Relaxed structures: Fm-3m KCl(100) on R-3m Ca2PI(10-14)

2 cells of KCl(100) on 1 of Ca2PI(10-14), with [011] along [1-210]; the film is strained by +0.7% and −2.8% in the plane and +0.5% along its normal. The learned potential PET-MAD placed the film on the substrate, for up to three pairs of terminations. DFT then relaxed up to 6 Å on each side of the interface, with the rest of the substrate held and the rest of the film rigid, and the same atoms of each slab alone.

The interface (12 Ca, 12 Cl, 6 I, 12 K and 6 P atoms), relaxed in r2SCAN+rVV10:
48
Lattice="4.289 0 0 0 8.8878 0 0 0 48" pbc="T T F"
I 2.144 3.005 6.882
Ca 0 5.642 6.929
P 2.145 7.388 7.016
Ca 0 0.368 7.239
Ca 2.144 7.644 9.84
P 0 0.621 10.071
I 4.288 5.045 10.1
Ca 2.145 2.474 10.276
Ca 0 0.82 12.894
P 2.145 2.679 13.138
I 2.145 7.122 13.138
Ca 0 4.537 13.382
Ca 2.145 2.89 15.978
I 0 0.304 16.223
P 0 4.748 16.223
Ca 2.145 6.607 16.467
Ca 0.002 4.954 19.051
I 2.147 2.361 19.271
P 2.147 6.798 19.319
Ca 0.003 8.652 19.533
Ca 2.149 7.047 22.2
P 0.004 0.036 22.35
I 0.004 4.402 22.296
Ca 2.149 1.812 22.533
Cl 2.151 2.212 25.389
Cl 2.151 6.571 25.366
K 0.006 8.793 25.477
K 0.006 4.417 25.609
K 2.153 2.175 28.589
Cl 0.008 4.405 28.645
K 2.153 6.639 28.573
Cl 0.008 8.853 28.608
Cl 2.152 2.192 31.729
K 0.008 4.414 31.729
Cl 2.152 6.636 31.729
K 0.008 8.858 31.729
K 2.152 2.192 34.864
Cl 0.008 4.414 34.864
K 2.152 6.636 34.864
Cl 0.008 8.858 34.864
Cl 2.156 2.197 37.994
K 0.014 4.419 37.995
Cl 2.156 6.641 37.994
K 0.014 8.863 37.995
K 2.152 2.193 41.097
Cl 0.006 4.416 41.121
K 2.152 6.637 41.097
Cl 0.006 8.86 41.121

The strained slab of Fm-3m KCl(100) alone (12 Cl and 12 K atoms), relaxed in r2SCAN+rVV10:
24
Lattice="4.289 0 0 0 8.8878 0 0 0 28.8" pbc="T T F"
K 0.013 0.01 6.604
Cl 2.155 2.225 6.577
K 0.015 4.449 6.601
Cl 2.158 6.676 6.577
K 2.149 2.211 9.707
Cl 0 4.437 9.706
K 2.143 6.661 9.698
Cl 0 8.88 9.709
Cl 2.151 2.214 12.831
K 0.006 4.436 12.831
Cl 2.151 6.658 12.831
K 0.006 8.88 12.831
K 2.151 2.214 15.966
Cl 0.006 4.436 15.966
K 2.151 6.658 15.966
Cl 0.006 8.88 15.966
Cl 2.154 2.218 19.097
K 0.013 4.441 19.097
Cl 2.154 6.662 19.097
K 0.013 8.885 19.097
K 2.151 2.215 22.199
Cl 0.005 4.437 22.223
K 2.151 6.659 22.199
Cl 0.005 8.881 22.223
